Relaxed structures from a DFT study of a neutral Ge atom on Si's site in clean Si(001)-2×1, strained by +1.5% in its plane

They can include metastable forms and reference structures, such as a clean host or a free molecule. Learned potentials proposed many of the starting structures, and made any amorphous part.

A slab (GeH32Si223), relaxed in r2SCAN+rVV10 with the first 64 atoms held:
256
Lattice="15.6054 0 0 0 15.6054 0 0 0 30" pbc="T T F"
H 1.144 1.951 6
H 2.758 1.951 6
H 5.045 1.951 6
H 6.659 1.951 6
H 8.946 1.951 6
H 10.56 1.951 6
H 12.848 1.951 6
H 14.462 1.951 6
H 1.144 5.852 6
H 2.758 5.852 6
H 5.045 5.852 6
H 6.659 5.852 6
H 8.946 5.852 6
H 10.56 5.852 6
H 12.848 5.852 6
H 14.462 5.852 6
H 1.144 9.753 6
H 2.758 9.753 6
H 5.045 9.753 6
H 6.659 9.753 6
H 8.946 9.753 6
H 10.56 9.753 6
H 12.848 9.753 6
H 14.462 9.753 6
H 1.144 13.655 6
H 2.758 13.655 6
H 5.045 13.655 6
H 6.659 13.655 6
H 8.946 13.655 6
H 10.56 13.655 6
H 12.848 13.655 6
H 14.462 13.655 6
Si 0 1.951 6.955
Si 3.901 1.951 6.955
Si 7.803 1.951 6.955
Si 11.704 1.951 6.955
Si 0 5.852 6.955
Si 3.901 5.852 6.955
Si 7.803 5.852 6.955
Si 11.704 5.852 6.955
Si 0 9.753 6.955
Si 3.901 9.753 6.955
Si 7.803 9.753 6.955
Si 11.704 9.753 6.955
Si 0 13.655 6.955
Si 3.901 13.655 6.955
Si 7.803 13.655 6.955
Si 11.704 13.655 6.955
Si 0 0 8.3
Si 3.901 0 8.3
Si 7.803 0 8.3
Si 11.704 0 8.3
Si 0 3.901 8.3
Si 3.901 3.901 8.3
Si 7.803 3.901 8.3
Si 11.704 3.901 8.3
Si 0 7.803 8.3
Si 3.901 7.803 8.3
Si 7.803 7.803 8.3
Si 11.704 7.803 8.3
Si 0 11.704 8.3
Si 3.901 11.704 8.3
Si 7.803 11.704 8.3
Si 11.704 11.704 8.3
Si 1.951 -0.001 9.638
Si 5.852 0 9.647
Si 9.754 0 9.639
Si 13.655 -0.001 9.646
Si 1.95 3.901 9.639
Si 5.852 3.901 9.647
Si 9.753 3.901 9.639
Si 13.655 3.901 9.646
Si 1.951 7.803 9.639
Si 5.852 7.803 9.647
Si 9.754 7.803 9.639
Si 13.655 7.803 9.646
Si 1.95 11.705 9.638
Si 5.852 11.704 9.647
Si 9.753 11.704 9.639
Si 13.655 11.705 9.646
Si 1.949 1.949 10.977
Si 13.656 1.95 10.992
Si 5.852 1.95 10.993
Si 9.753 1.95 10.979
Si 1.95 5.852 10.978
Si 5.852 5.852 10.993
Si 9.754 5.852 10.979
Si 13.655 5.852 10.993
Si 1.949 9.754 10.977
Si 5.852 9.753 10.993
Si 9.753 9.753 10.979
Si 13.656 9.754 10.992
Si 1.951 13.655 10.979
Si 5.852 13.655 10.994
Si 9.753 13.655 10.979
Si 13.655 13.655 10.993
Si 0.008 1.949 12.329
Si 3.891 1.949 12.327
Si 11.697 1.949 12.327
Si 7.811 1.95 12.33
Si 0.009 5.852 12.33
Si 3.892 5.852 12.329
Si 7.811 5.852 12.329
Si 11.696 5.852 12.329
Si 0.009 9.753 12.329
Si 3.891 9.756 12.327
Si 7.811 9.753 12.33
Si 11.697 9.756 12.327
Si 0.009 13.655 12.33
Si 3.893 13.655 12.33
Si 7.811 13.655 12.33
Si 11.695 13.655 12.33
Si 0.009 -0.001 13.675
Si 3.884 0 13.673
Si 7.811 0 13.675
Si 11.688 0 13.673
Si 0.017 3.9 13.673
Si 3.889 3.899 13.67
Si 7.819 3.902 13.673
Si 11.698 3.899 13.671
Si 0.009 7.803 13.674
Si 3.881 7.806 13.669
Si 7.811 7.802 13.675
Si 11.691 7.806 13.669
Si 0.017 11.704 13.673
Si 3.893 11.704 13.675
Si 7.819 11.703 13.674
Si 11.696 11.704 13.675
Si 1.946 0 15.046
Si 5.846 0 14.991
Si 9.749 0 15.046
Si 13.649 0 14.99
Si 1.954 3.901 15.045
Si 5.853 3.898 14.985
Si 9.762 3.898 15.04
Si 13.661 3.901 14.99
Si 1.946 7.803 15.045
Si 5.841 7.807 14.984
Si 9.754 7.806 15.04
Si 13.649 7.803 14.99
Si 1.955 11.704 15.046
Si 5.858 11.704 14.991
Si 9.758 11.704 15.046
Si 13.661 11.704 14.99
Si 5.851 1.951 16.324
Si 13.655 1.95 16.323
Si 5.822 5.852 16.302
Si 13.658 5.852 16.322
Si 5.851 9.753 16.324
Si 13.655 9.754 16.323
Si 5.852 13.655 16.323
Si 13.655 13.655 16.323
Si 1.95 1.95 16.402
Si 9.754 1.951 16.402
Si 1.946 5.852 16.402
Si 9.78 5.852 16.383
Si 1.95 9.753 16.402
Si 9.754 9.753 16.402
Si 1.951 13.654 16.402
Si 9.753 13.655 16.402
Si 7.761 1.943 17.707
Si 15.564 1.95 17.706
Si 3.942 1.951 17.707
Si 11.746 1.95 17.706
Si 3.935 5.851 17.706
Ge 7.759 5.854 17.707
Si 11.753 5.85 17.706
Si 15.563 5.853 17.707
Si 3.942 9.755 17.707
Si 7.761 9.76 17.707
Si 11.746 9.755 17.706
Si 15.564 9.753 17.706
Si 3.943 13.653 17.707
Si 7.761 13.656 17.707
Si 11.746 13.653 17.706
Si 15.564 13.656 17.707
Si 3.987 -0.001 19.048
Si 11.789 -0.001 19.047
Si 15.52 3.901 19.047
Si 3.988 7.803 19.047
Si 11.79 7.803 19.046
Si 7.717 11.708 19.048
Si 15.519 11.704 19.047
Si 15.572 0 19.054
Si 3.935 3.9 19.053
Si 7.717 3.873 19.068
Si 11.737 3.9 19.053
Si 7.771 7.832 19.075
Si 15.573 7.803 19.053
Si 3.934 11.704 19.054
Si 11.736 11.704 19.054
Si 7.77 15.602 19.055
Si 1.987 0 20.266
Si 9.79 0 20.267
Si 1.915 3.901 20.266
Si 9.721 3.897 20.273
Si 1.988 7.803 20.266
Si 9.795 7.809 20.273
Si 1.914 11.704 20.267
Si 9.717 11.705 20.267
Si 5.881 -0.001 20.518
Si 13.684 0 20.517
Si 5.819 3.896 20.524
Si 13.625 3.9 20.517
Si 5.878 7.808 20.524
Si 13.684 7.803 20.517
Si 5.822 11.704 20.518
Si 13.625 11.703 20.517
Si 9.757 1.948 21.587
Si 1.951 1.95 21.581
Si 1.951 5.852 21.58
Si 9.753 5.853 21.58
Si 1.951 9.754 21.581
Si 9.757 9.758 21.588
Si 1.95 13.655 21.581
Si 9.753 13.656 21.581
Si 5.849 1.947 21.915
Si 13.654 1.95 21.91
Si 5.853 5.852 21.91
Si 13.654 5.852 21.908
Si 5.849 9.757 21.916
Si 13.655 9.753 21.91
Si 5.851 13.655 21.911
Si 13.653 13.654 21.909
Si 3.776 1.845 23.126
Si 11.583 1.843 23.127
Si 0.122 2.053 23.12
Si 7.925 2.051 23.123
Si 0.123 5.748 23.119
Si 7.926 5.749 23.121
Si 3.778 5.955 23.121
Si 11.581 5.954 23.12
Si 3.776 9.653 23.126
Si 11.585 9.651 23.129
Si 0.123 9.856 23.121
Si 7.926 9.858 23.125
Si 0.121 13.55 23.12
Si 7.926 13.55 23.122
Si 3.777 13.758 23.123
Si 11.58 13.757 23.121
Si 2.898 3.901 23.847
Si 10.703 3.899 23.847
Si 1.001 7.802 23.847
Si 8.805 7.803 23.848
Si 1 15.603 23.848
Si 8.806 15.603 23.85
Si 2.894 11.705 23.85
Si 10.703 11.703 23.851
Si 0.674 3.901 24.535
Si 8.479 3.901 24.536
Si 3.225 7.802 24.537
Si 11.029 7.801 24.538
Si 0.67 11.704 24.539
Si 8.477 11.705 24.542
Si 3.223 15.603 24.541
Si 11.03 15.601 24.542

A slab (GeH32Si223), relaxed in r2SCAN+rVV10 with the first 64 atoms held:
256
Lattice="15.6054 0 0 0 15.6054 0 0 0 30" pbc="T T F"
H 1.144 1.951 6
H 2.758 1.951 6
H 5.045 1.951 6
H 6.659 1.951 6
H 8.946 1.951 6
H 10.56 1.951 6
H 12.848 1.951 6
H 14.462 1.951 6
H 1.144 5.852 6
H 2.758 5.852 6
H 5.045 5.852 6
H 6.659 5.852 6
H 8.946 5.852 6
H 10.56 5.852 6
H 12.848 5.852 6
H 14.462 5.852 6
H 1.144 9.753 6
H 2.758 9.753 6
H 5.045 9.753 6
H 6.659 9.753 6
H 8.946 9.753 6
H 10.56 9.753 6
H 12.848 9.753 6
H 14.462 9.753 6
H 1.144 13.655 6
H 2.758 13.655 6
H 5.045 13.655 6
H 6.659 13.655 6
H 8.946 13.655 6
H 10.56 13.655 6
H 12.848 13.655 6
H 14.462 13.655 6
Si 0 1.951 6.955
Si 3.901 1.951 6.955
Si 7.803 1.951 6.955
Si 11.704 1.951 6.955
Si 0 5.852 6.955
Si 3.901 5.852 6.955
Si 7.803 5.852 6.955
Si 11.704 5.852 6.955
Si 0 9.753 6.955
Si 3.901 9.753 6.955
Si 7.803 9.753 6.955
Si 11.704 9.753 6.955
Si 0 13.655 6.955
Si 3.901 13.655 6.955
Si 7.803 13.655 6.955
Si 11.704 13.655 6.955
Si 0 0 8.3
Si 3.901 0 8.3
Si 7.803 0 8.3
Si 11.704 0 8.3
Si 0 3.901 8.3
Si 3.901 3.901 8.3
Si 7.803 3.901 8.3
Si 11.704 3.901 8.3
Si 0 7.803 8.3
Si 3.901 7.803 8.3
Si 7.803 7.803 8.3
Si 11.704 7.803 8.3
Si 0 11.704 8.3
Si 3.901 11.704 8.3
Si 7.803 11.704 8.3
Si 11.704 11.704 8.3
Si 1.95 -0.001 9.638
Si 5.852 0 9.647
Si 9.753 0 9.639
Si 13.655 -0.001 9.646
Si 1.951 3.901 9.638
Si 5.852 3.901 9.647
Si 9.754 3.901 9.639
Si 13.655 3.901 9.646
Si 1.95 7.803 9.638
Si 5.852 7.803 9.647
Si 9.753 7.803 9.639
Si 13.655 7.803 9.646
Si 1.951 11.705 9.638
Si 5.852 11.704 9.647
Si 9.754 11.704 9.639
Si 13.655 11.705 9.646
Si 1.95 1.949 10.977
Si 13.656 1.95 10.992
Si 5.852 1.95 10.993
Si 9.753 1.95 10.979
Si 1.95 5.852 10.978
Si 5.852 5.852 10.993
Si 9.754 5.852 10.979
Si 13.655 5.852 10.993
Si 1.95 9.754 10.977
Si 5.852 9.754 10.993
Si 9.753 9.754 10.979
Si 13.656 9.754 10.992
Si 1.951 13.655 10.979
Si 5.852 13.655 10.993
Si 9.753 13.655 10.979
Si 13.655 13.655 10.993
Si 3.891 1.948 12.327
Si 11.697 1.949 12.327
Si 0.009 1.95 12.329
Si 7.811 1.951 12.33
Si 0.009 5.851 12.33
Si 3.892 5.853 12.329
Si 7.811 5.851 12.329
Si 11.696 5.853 12.329
Si 0.009 9.754 12.329
Si 3.891 9.755 12.327
Si 7.811 9.753 12.33
Si 11.697 9.755 12.327
Si 0.009 13.654 12.33
Si 3.893 13.655 12.33
Si 7.811 13.654 12.33
Si 11.696 13.655 12.33
Si 0.017 -0.001 13.673
Si 3.893 0 13.675
Si 7.819 0 13.673
Si 11.696 0 13.674
Si 0.009 3.9 13.674
Si 3.881 3.899 13.669
Si 7.811 3.902 13.675
Si 11.691 3.899 13.669
Si 0.017 7.803 13.672
Si 3.889 7.806 13.67
Si 7.819 7.802 13.673
Si 11.699 7.806 13.67
Si 0.009 11.704 13.675
Si 3.885 11.705 13.673
Si 7.811 11.704 13.675
Si 11.688 11.704 13.673
Si 1.955 0 15.045
Si 5.858 0 14.991
Si 9.758 0 15.045
Si 13.661 0 14.99
Si 1.946 3.901 15.045
Si 5.841 3.897 14.984
Si 9.754 3.898 15.04
Si 13.649 3.901 14.99
Si 1.954 7.803 15.045
Si 5.853 7.806 14.984
Si 9.762 7.806 15.04
Si 13.661 7.803 14.99
Si 1.947 11.704 15.045
Si 5.846 11.704 14.99
Si 9.75 11.704 15.045
Si 13.649 11.704 14.99
Si 5.851 1.951 16.323
Si 13.655 1.95 16.322
Si 5.822 5.852 16.302
Si 13.658 5.852 16.322
Si 5.851 9.753 16.323
Si 13.655 9.754 16.322
Si 5.852 13.655 16.323
Si 13.655 13.655 16.323
Si 1.951 1.95 16.401
Si 9.754 1.951 16.402
Si 1.947 5.852 16.401
Si 9.78 5.852 16.382
Si 1.95 9.754 16.401
Si 9.754 9.753 16.402
Si 1.951 13.655 16.402
Si 9.754 13.655 16.401
Si 3.943 1.949 17.706
Si 7.761 1.944 17.707
Si 11.746 1.948 17.706
Si 15.564 1.952 17.706
Si 3.935 5.853 17.706
Ge 7.759 5.851 17.707
Si 11.753 5.853 17.706
Si 15.564 5.852 17.707
Si 3.942 9.752 17.706
Si 7.761 9.762 17.707
Si 11.746 9.753 17.706
Si 15.564 9.755 17.706
Si 3.943 13.655 17.706
Si 7.761 13.654 17.707
Si 11.746 13.655 17.706
Si 15.564 13.654 17.706
Si 15.52 0.001 19.047
Si 3.988 3.9 19.046
Si 11.79 3.9 19.046
Si 15.52 7.804 19.047
Si 3.987 11.704 19.047
Si 11.79 11.704 19.047
Si 7.717 15.602 19.048
Si 3.934 -0.001 19.054
Si 11.737 -0.001 19.053
Si 7.771 3.873 19.075
Si 15.573 3.901 19.053
Si 3.935 7.803 19.053
Si 7.717 7.831 19.067
Si 11.737 7.804 19.052
Si 7.77 11.708 19.054
Si 15.573 11.704 19.053
Si 1.914 0 20.266
Si 9.717 -0.001 20.267
Si 1.988 3.9 20.266
Si 9.795 3.895 20.273
Si 1.915 7.803 20.266
Si 9.721 7.807 20.272
Si 1.987 11.704 20.266
Si 9.79 11.703 20.266
Si 5.822 -0.001 20.518
Si 13.625 0 20.516
Si 5.878 3.896 20.523
Si 13.684 3.901 20.516
Si 5.819 7.808 20.523
Si 13.625 7.803 20.516
Si 5.881 11.705 20.518
Si 13.684 11.705 20.516
Si 9.757 1.946 21.587
Si 1.951 1.95 21.581
Si 1.951 5.852 21.579
Si 9.752 5.851 21.579
Si 1.951 9.754 21.581
Si 9.758 9.756 21.586
Si 1.95 13.654 21.58
Si 9.754 13.653 21.58
Si 5.849 1.947 21.915
Si 13.655 1.951 21.91
Si 5.853 5.852 21.909
Si 13.654 5.852 21.908
Si 5.849 9.757 21.915
Si 13.654 9.754 21.91
Si 5.851 13.655 21.911
Si 13.654 13.655 21.908
Si 0.123 1.846 23.121
Si 7.925 1.845 23.125
Si 3.777 2.053 23.125
Si 11.585 2.054 23.128
Si 3.778 5.751 23.12
Si 11.58 5.752 23.119
Si 0.123 5.954 23.119
Si 7.926 5.953 23.12
Si 0.123 9.65 23.12
Si 7.926 9.651 23.123
Si 3.776 9.861 23.125
Si 11.584 9.862 23.127
Si 3.777 13.553 23.122
Si 11.581 13.554 23.12
Si 0.122 13.757 23.12
Si 7.926 13.757 23.121
Si 1.001 3.9 23.847
Si 8.804 3.899 23.848
Si 2.899 7.805 23.847
Si 10.704 7.807 23.848
Si 1 11.704 23.848
Si 8.806 11.705 23.85
Si 2.896 0 23.85
Si 10.704 0.002 23.851
Si 3.224 3.903 24.535
Si 11.029 3.905 24.535
Si 0.674 7.802 24.534
Si 8.479 7.802 24.535
Si 3.223 11.707 24.539
Si 11.03 11.71 24.541
Si 0.671 15.604 24.537
Si 8.478 15.603 24.54

A slab (GeH32Si223), relaxed in r2SCAN+rVV10 with the first 64 atoms held:
256
Lattice="15.6054 0 0 0 15.6054 0 0 0 30" pbc="T T F"
H 1.144 1.951 6
H 2.758 1.951 6
H 5.045 1.951 6
H 6.659 1.951 6
H 8.946 1.951 6
H 10.56 1.951 6
H 12.848 1.951 6
H 14.462 1.951 6
H 1.144 5.852 6
H 2.758 5.852 6
H 5.045 5.852 6
H 6.659 5.852 6
H 8.946 5.852 6
H 10.56 5.852 6
H 12.848 5.852 6
H 14.462 5.852 6
H 1.144 9.753 6
H 2.758 9.753 6
H 5.045 9.753 6
H 6.659 9.753 6
H 8.946 9.753 6
H 10.56 9.753 6
H 12.848 9.753 6
H 14.462 9.753 6
H 1.144 13.655 6
H 2.758 13.655 6
H 5.045 13.655 6
H 6.659 13.655 6
H 8.946 13.655 6
H 10.56 13.655 6
H 12.848 13.655 6
H 14.462 13.655 6
Si 0 1.951 6.955
Si 3.901 1.951 6.955
Si 7.803 1.951 6.955
Si 11.704 1.951 6.955
Si 0 5.852 6.955
Si 3.901 5.852 6.955
Si 7.803 5.852 6.955
Si 11.704 5.852 6.955
Si 0 9.753 6.955
Si 3.901 9.753 6.955
Si 7.803 9.753 6.955
Si 11.704 9.753 6.955
Si 0 13.655 6.955
Si 3.901 13.655 6.955
Si 7.803 13.655 6.955
Si 11.704 13.655 6.955
Si 0 0 8.3
Si 3.901 0 8.3
Si 7.803 0 8.3
Si 11.704 0 8.3
Si 0 3.901 8.3
Si 3.901 3.901 8.3
Si 7.803 3.901 8.3
Si 11.704 3.901 8.3
Si 0 7.803 8.3
Si 3.901 7.803 8.3
Si 7.803 7.803 8.3
Si 11.704 7.803 8.3
Si 0 11.704 8.3
Si 3.901 11.704 8.3
Si 7.803 11.704 8.3
Si 11.704 11.704 8.3
Si 1.951 0 9.639
Si 5.852 0 9.647
Si 9.754 0 9.639
Si 13.655 0 9.647
Si 1.95 3.901 9.639
Si 5.85 3.899 9.645
Si 9.755 3.899 9.637
Si 13.655 3.901 9.647
Si 1.951 7.803 9.639
Si 5.853 7.803 9.647
Si 9.753 7.803 9.639
Si 13.655 7.803 9.647
Si 1.95 11.704 9.639
Si 5.85 11.707 9.645
Si 9.755 11.707 9.637
Si 13.655 11.704 9.647
Si 5.852 1.95 10.994
Si 9.753 1.95 10.98
Si 1.95 1.951 10.98
Si 13.655 1.951 10.994
Si 5.849 5.848 10.989
Si 9.757 5.848 10.975
Si 1.951 5.852 10.98
Si 13.655 5.852 10.994
Si 1.951 9.753 10.98
Si 5.849 9.757 10.989
Si 9.757 9.757 10.975
Si 13.655 9.753 10.994
Si 1.95 13.655 10.979
Si 5.852 13.655 10.994
Si 9.753 13.655 10.98
Si 13.655 13.655 10.994
Si 0.008 1.95 12.331
Si 7.811 1.946 12.331
Si 3.892 1.951 12.331
Si 11.696 1.951 12.331
Si 7.811 5.825 12.312
Si 0.009 5.852 12.331
Si 3.892 5.851 12.332
Si 11.695 5.851 12.332
Si 0.008 9.753 12.331
Si 3.893 9.754 12.331
Si 7.811 9.78 12.312
Si 11.695 9.754 12.332
Si 0.009 13.655 12.331
Si 3.892 13.655 12.331
Si 7.811 13.659 12.331
Si 11.696 13.655 12.331
Si 0.008 0 13.676
Si 3.884 0 13.674
Si 7.811 0 13.677
Si 11.688 0 13.674
Si 0.017 3.901 13.674
Si 3.892 3.901 13.676
Si 7.819 3.894 13.674
Si 11.696 3.901 13.676
Si 0.009 7.802 13.676
Si 3.877 7.803 13.675
Ge 7.812 7.802 13.678
Si 11.695 7.803 13.676
Si 0.017 11.704 13.674
Si 3.892 11.705 13.676
Si 7.819 11.711 13.674
Si 11.696 11.705 13.676
Si 1.946 0 15.047
Si 5.845 0 14.992
Si 9.75 0 15.047
Si 13.649 0 14.992
Si 1.954 3.901 15.047
Si 5.857 3.901 14.991
Si 9.758 3.901 15.047
Si 13.661 3.901 14.992
Si 1.943 7.803 15.048
Si 5.818 7.803 15.013
Si 13.653 7.803 14.993
Si 1.954 11.704 15.047
Si 5.857 11.704 14.991
Si 9.758 11.704 15.047
Si 13.661 11.704 14.992
Si 9.778 7.803 15.068
Si 5.851 1.951 16.325
Si 13.655 1.95 16.324
Si 5.847 5.848 16.33
Si 13.655 5.851 16.325
Si 5.847 9.757 16.331
Si 13.655 9.754 16.325
Si 5.851 13.654 16.324
Si 13.655 13.655 16.324
Si 1.95 1.95 16.403
Si 9.754 1.951 16.403
Si 9.758 5.848 16.41
Si 1.95 5.851 16.404
Si 1.95 9.754 16.404
Si 9.758 9.757 16.41
Si 1.95 13.655 16.403
Si 9.754 13.654 16.403
Si 15.564 1.95 17.708
Si 3.942 1.951 17.708
Si 7.761 1.95 17.707
Si 11.746 1.951 17.708
Si 3.939 5.847 17.713
Si 11.749 5.847 17.713
Si 7.761 5.854 17.708
Si 15.564 5.853 17.709
Si 3.939 9.757 17.713
Si 7.761 9.752 17.708
Si 11.749 9.757 17.713
Si 15.564 9.753 17.709
Si 3.942 13.653 17.708
Si 7.761 13.656 17.707
Si 11.746 13.653 17.708
Si 15.563 13.656 17.708
Si 3.986 0 19.048
Si 11.79 0 19.048
Si 7.717 3.902 19.048
Si 15.519 3.901 19.049
Si 3.986 7.802 19.049
Si 11.791 7.802 19.049
Si 7.717 11.704 19.048
Si 15.519 11.705 19.049
Si 7.77 0 19.054
Si 15.572 0 19.055
Si 3.931 3.899 19.058
Si 11.739 3.899 19.058
Si 7.77 7.803 19.055
Si 15.572 7.803 19.055
Si 3.931 11.706 19.058
Si 11.739 11.706 19.058
Si 1.987 0 20.268
Si 9.789 0 20.267
Si 1.912 3.9 20.27
Si 9.717 3.901 20.267
Si 1.986 7.803 20.268
Si 9.79 7.802 20.267
Si 1.912 11.706 20.27
Si 9.717 11.704 20.267
Si 5.881 0 20.518
Si 13.684 0 20.519
Si 5.823 3.901 20.518
Si 13.627 3.899 20.521
Si 5.881 7.803 20.518
Si 13.685 7.803 20.519
Si 5.823 11.704 20.518
Si 13.627 11.705 20.521
Si 1.95 1.949 21.584
Si 9.753 1.95 21.581
Si 1.95 5.852 21.583
Si 9.753 5.852 21.582
Si 1.95 9.754 21.582
Si 9.754 9.753 21.581
Si 1.95 13.656 21.584
Si 9.753 13.655 21.581
Si 13.655 1.95 21.913
Si 5.852 1.95 21.91
Si 5.852 5.852 21.91
Si 13.655 5.852 21.912
Si 5.852 9.753 21.91
Si 13.655 9.754 21.911
Si 5.852 13.655 21.911
Si 13.655 13.656 21.913
Si 3.779 1.848 23.123
Si 11.58 1.848 23.122
Si 0.123 2.052 23.125
Si 7.925 2.053 23.122
Si 0.123 5.748 23.123
Si 7.925 5.748 23.122
Si 3.778 5.956 23.122
Si 11.581 5.956 23.122
Si 3.778 9.651 23.122
Si 11.581 9.651 23.122
Si 0.123 9.856 23.123
Si 7.926 9.856 23.121
Si 0.123 13.552 23.125
Si 7.926 13.551 23.122
Si 3.779 13.759 23.123
Si 11.581 13.759 23.122
Si 8.804 -0.001 23.849
Si 2.9 3.902 23.848
Si 10.701 3.902 23.847
Si 1.002 7.802 23.849
Si 8.805 7.802 23.847
Si 2.899 11.705 23.848
Si 10.701 11.705 23.848
Si 1.004 -0.001 23.852
Si 3.229 0.001 24.541
Si 11.029 0.001 24.538
Si 0.676 3.9 24.539
Si 8.477 3.901 24.538
Si 3.227 7.803 24.538
Si 11.029 7.803 24.538
Si 0.675 11.703 24.54
Si 8.477 11.703 24.537
